Relaxed surfaces of MgCuGa (Imma)

Miller indices refer to the conventional cell with roughly a = 5.2 Å, b = 5.1 Å, c = 7.0 Å. A slab's termination, or an adsorbate's site, needn't be the most stable one. Unless it was free, the lattice is the bulk crystal's, which may come from another functional.

A (211) slab (16 Cu, 16 Ga and 16 Mg atoms), relaxed in RPBE:
48
Lattice="5.1644 0 0 0.5149 17.0335 0 0 0 23.3582" pbc="T T F"
Cu 0.279 0.077 7.706
Ga 0.225 2.485 8.005
Ga 4.242 6.667 8.035
Ga 3.065 10.821 8.033
Ga 2.032 14.999 7.978
Mg 2.856 4.028 8.172
Mg 0.542 12.456 8.175
Mg 2.849 0.738 8.546
Cu 1.754 6.615 8.532
Mg 0.49 9.267 8.511
Cu 4.637 15.108 8.518
Cu 0.289 4.644 9.421
Cu 3.152 13.171 9.422
Mg 2.986 8.535 10.234
Mg 0.162 0.036 10.386
Ga 1.521 2.666 10.502
Cu 4.132 2.698 10.539
Cu 1.811 11.196 10.515
Ga 4.352 11.167 10.47
Ga 0.305 6.958 10.559
Ga 3.174 15.464 10.589
Mg 2.941 5.432 10.866
Mg 0.624 13.928 10.857
Cu 2.778 0.758 11.676
Cu 0.463 9.278 11.682
Mg 0.3 4.604 12.492
Mg 3.132 13.141 12.501
Ga 2.936 3.078 12.8
Cu 4.273 7.338 12.819
Ga 0.582 11.606 12.769
Cu 1.945 15.873 12.844
Ga 1.72 7.37 12.856
Ga 4.568 15.902 12.888
Mg 3.079 10 12.972
Mg 0.255 1.501 13.124
Cu 2.952 5.392 13.937
Cu 0.604 13.898 13.936
Mg 2.751 0.769 14.847
Cu 1.487 3.421 14.826
Mg 0.392 9.298 14.812
Cu 4.283 11.961 14.84
Mg 0.385 6.008 15.186
Mg 3.214 14.613 15.183
Ga 4.164 3.369 15.323
Ga 0.69 16.249 15.326
Ga 3.016 7.551 15.353
Ga 1.724 12.07 15.38
Cu 2.962 9.959 15.652

A (211) slab with H added as an adsorbate (16 Cu, 16 Ga, 1 H and 16 Mg atoms), relaxed in RPBE with the first 27 atoms held:
49
Lattice="5.1644 0 0 0.5149 17.0335 0 0 0 23.3582" pbc="T T F"
Cu 0.279 0.077 6.456
Ga 2.032 14.999 6.728
Ga 0.225 2.485 6.755
Ga 4.242 6.667 6.785
Ga 3.065 10.821 6.783
Mg 2.856 4.028 6.922
Mg 0.542 12.456 6.925
Mg 2.849 0.738 7.296
Cu 1.754 6.615 7.282
Mg 0.49 9.267 7.261
Cu 4.637 15.108 7.268
Cu 0.289 4.644 8.171
Cu 3.152 13.171 8.172
Mg 2.986 8.535 8.984
Mg 0.162 0.036 9.136
Ga 4.352 11.167 9.22
Ga 1.521 2.666 9.252
Cu 4.132 2.698 9.289
Ga 0.305 6.958 9.309
Cu 1.811 11.196 9.265
Ga 3.174 15.464 9.339
Mg 2.941 5.432 9.616
Mg 0.624 13.928 9.607
Cu 2.778 0.758 10.426
Cu 0.463 9.278 10.432
Mg 0.3 4.604 11.242
Mg 3.132 13.141 11.251
Ga 0.567 11.593 11.521
Ga 2.937 3.076 11.55
Ga 1.714 7.348 11.585
Cu 4.274 7.357 11.601
Cu 1.947 15.863 11.612
Ga 4.57 15.905 11.643
Mg 3.066 9.993 11.713
Mg 0.249 1.501 11.868
Cu 2.946 5.391 12.692
Cu 0.602 13.89 12.694
Mg 2.745 0.773 13.591
Cu 1.474 3.419 13.568
Mg 0.482 9.292 13.59
Cu 4.381 11.975 13.703
Mg 0.384 6.006 13.939
Mg 3.247 14.634 13.937
Ga 1.821 12.088 14.017
Ga 4.147 3.369 14.073
Ga 2.977 7.547 14.095
Ga 0.691 16.247 14.09
Cu 3.072 9.96 14.418
H 4.546 10.664 14.828

A (211) slab with H added as an adsorbate (16 Cu, 16 Ga, 1 H and 16 Mg atoms), relaxed in RPBE with the first 27 atoms held:
49
Lattice="5.1644 0 0 0.5149 17.0335 0 0 0 23.3582" pbc="T T F"
Cu 0.279 0.077 6.456
Ga 2.032 14.999 6.728
Ga 0.225 2.485 6.755
Ga 4.242 6.667 6.785
Ga 3.065 10.821 6.783
Mg 2.856 4.028 6.922
Mg 0.542 12.456 6.925
Mg 2.849 0.738 7.296
Cu 1.754 6.615 7.282
Mg 0.49 9.267 7.261
Cu 4.637 15.108 7.268
Cu 0.289 4.644 8.171
Cu 3.152 13.171 8.172
Mg 2.986 8.535 8.984
Mg 0.162 0.036 9.136
Ga 4.352 11.167 9.22
Ga 1.521 2.666 9.252
Cu 4.132 2.698 9.289
Ga 0.305 6.958 9.309
Cu 1.811 11.196 9.265
Ga 3.174 15.464 9.339
Mg 2.941 5.432 9.616
Mg 0.624 13.928 9.607
Cu 2.778 0.758 10.426
Cu 0.463 9.278 10.432
Mg 0.3 4.604 11.242
Mg 3.132 13.141 11.251
Ga 0.582 11.597 11.53
Ga 2.932 3.077 11.55
Cu 4.282 7.319 11.597
Ga 1.728 7.377 11.607
Cu 1.943 15.855 11.606
Ga 4.565 15.875 11.628
Mg 3.08 9.996 11.728
Mg 0.238 1.488 11.872
Cu 2.928 5.379 12.678
Cu 0.597 13.883 12.698
Mg 2.721 0.709 13.566
Mg 0.386 9.306 13.577
Cu 4.271 11.949 13.592
Cu 1.562 3.336 13.686
Mg 3.212 14.588 13.941
Ga 4.246 3.498 13.963
Mg 0.421 6.062 13.95
Ga 3.012 7.542 14.127
Ga 1.705 12.054 14.137
Ga 0.667 16.218 14.074
Cu 2.952 9.954 14.409
H 2.77 2.579 14.701

A (211) slab with H added as an adsorbate (16 Cu, 16 Ga, 1 H and 16 Mg atoms), relaxed in RPBE with the first 27 atoms held:
49
Lattice="5.1644 0 0 0.5149 17.0335 0 0 0 23.3582" pbc="T T F"
Cu 0.279 0.077 6.456
Ga 2.032 14.999 6.728
Ga 0.225 2.485 6.755
Ga 4.242 6.667 6.785
Ga 3.065 10.821 6.783
Mg 2.856 4.028 6.922
Mg 0.542 12.456 6.925
Mg 2.849 0.738 7.296
Cu 1.754 6.615 7.282
Mg 0.49 9.267 7.261
Cu 4.637 15.108 7.268
Cu 0.289 4.644 8.171
Cu 3.152 13.171 8.172
Mg 2.986 8.535 8.984
Mg 0.162 0.036 9.136
Ga 4.352 11.167 9.22
Ga 1.521 2.666 9.252
Cu 4.132 2.698 9.289
Ga 0.305 6.958 9.309
Cu 1.811 11.196 9.265
Ga 3.174 15.464 9.339
Mg 2.941 5.432 9.616
Mg 0.624 13.928 9.607
Cu 2.778 0.758 10.426
Cu 0.463 9.278 10.432
Mg 0.3 4.604 11.242
Mg 3.132 13.141 11.251
Ga 2.943 3.075 11.552
Cu 4.272 7.309 11.556
Ga 1.717 7.376 11.624
Ga 0.605 11.576 11.564
Cu 1.948 15.841 11.626
Ga 4.573 15.914 11.641
Mg 3.081 9.994 11.717
Mg 0.257 1.507 11.868
Cu 2.948 5.388 12.683
Cu 0.547 13.881 12.69
Cu 4.234 11.965 13.536
Mg 2.75 0.787 13.6
Cu 1.479 3.425 13.572
Mg 0.287 9.257 13.57
Mg 0.383 6 13.948
Mg 3.262 14.672 13.959
Ga 4.152 3.369 14.076
Ga 2.998 7.529 14.121
Ga 1.789 12.227 14.149
Ga 0.705 16.274 14.081
Cu 2.83 9.967 14.405
H 1.364 10.551 14.951

A (211) slab with CH3 added as an adsorbate (1 C, 16 Cu, 16 Ga, 3 H and 16 Mg atoms), relaxed in RPBE with the first 27 atoms held:
52
Lattice="5.1644 0 0 0.5149 17.0335 0 0 0 23.3582" pbc="T T F"
Cu 0.279 0.077 6.456
Ga 2.032 14.999 6.728
Ga 0.225 2.485 6.755
Ga 4.242 6.667 6.785
Ga 3.065 10.821 6.783
Mg 2.856 4.028 6.922
Mg 0.542 12.456 6.925
Mg 2.849 0.738 7.296
Cu 1.754 6.615 7.282
Mg 0.49 9.267 7.261
Cu 4.637 15.108 7.268
Cu 0.289 4.644 8.171
Cu 3.152 13.171 8.172
Mg 2.986 8.535 8.984
Mg 0.162 0.036 9.136
Ga 4.352 11.167 9.22
Ga 1.521 2.666 9.252
Cu 4.132 2.698 9.289
Ga 0.305 6.958 9.309
Cu 1.811 11.196 9.265
Ga 3.174 15.464 9.339
Mg 2.941 5.432 9.616
Mg 0.624 13.928 9.607
Cu 2.778 0.758 10.426
Cu 0.463 9.278 10.432
Mg 0.3 4.604 11.242
Mg 3.132 13.141 11.251
Ga 0.586 11.596 11.533
Ga 2.978 3.049 11.61
Cu 4.29 7.332 11.579
Ga 1.741 7.371 11.602
Cu 1.942 15.845 11.591
Ga 4.573 15.863 11.611
Mg 3.087 9.998 11.727
Mg 0.238 1.479 11.883
Cu 2.982 5.386 12.712
Cu 0.604 13.88 12.704
Mg 2.719 0.671 13.463
Cu 1.42 3.497 13.461
Mg 0.395 9.314 13.571
Cu 4.277 11.952 13.592
Mg 0.429 6.079 13.91
Mg 3.22 14.584 13.939
Ga 4.215 3.463 14.125
Ga 3.029 7.55 14.112
Ga 1.716 12.054 14.144
Ga 0.674 16.224 14.068
Cu 2.964 9.956 14.411
C 3.674 2.944 16.038
H 2.595 2.798 16.163
H 4.208 2.028 16.325
H 3.998 3.77 16.686

A (211) slab with CH3 added as an adsorbate (1 C, 16 Cu, 16 Ga, 3 H and 16 Mg atoms), relaxed in RPBE with the first 27 atoms held:
52
Lattice="5.1644 0 0 0.5149 17.0335 0 0 0 23.3582" pbc="T T F"
Cu 0.279 0.077 6.456
Ga 2.032 14.999 6.728
Ga 0.225 2.485 6.755
Ga 4.242 6.667 6.785
Ga 3.065 10.821 6.783
Mg 2.856 4.028 6.922
Mg 0.542 12.456 6.925
Mg 2.849 0.738 7.296
Cu 1.754 6.615 7.282
Mg 0.49 9.267 7.261
Cu 4.637 15.108 7.268
Cu 0.289 4.644 8.171
Cu 3.152 13.171 8.172
Mg 2.986 8.535 8.984
Mg 0.162 0.036 9.136
Ga 4.352 11.167 9.22
Ga 1.521 2.666 9.252
Cu 4.132 2.698 9.289
Ga 0.305 6.958 9.309
Cu 1.811 11.196 9.265
Ga 3.174 15.464 9.339
Mg 2.941 5.432 9.616
Mg 0.624 13.928 9.607
Cu 2.778 0.758 10.426
Cu 0.463 9.278 10.432
Mg 0.3 4.604 11.242
Mg 3.132 13.141 11.251
Ga 2.934 3.066 11.548
Ga 0.584 11.575 11.525
Ga 1.687 7.36 11.576
Cu 4.262 7.369 11.622
Cu 1.956 15.883 11.594
Ga 4.578 15.904 11.643
Mg 3.094 9.985 11.832
Mg 0.252 1.503 11.871
Cu 2.932 5.38 12.652
Cu 0.658 13.909 12.681
Mg 2.749 0.776 13.592
Cu 1.469 3.431 13.568
Cu 4.338 12.043 13.561
Mg 0.488 9.364 13.817
Mg 0.348 6.011 13.918
Mg 3.239 14.641 13.928
Ga 2.919 7.58 14.019
Ga 1.843 12.036 14.012
Ga 4.141 3.375 14.069
Ga 0.695 16.25 14.087
Cu 3.207 9.995 14.618
C 4.572 9.827 16.134
H 5.429 9.128 16.175
H 4.93 10.806 16.474
H 3.852 9.432 16.871
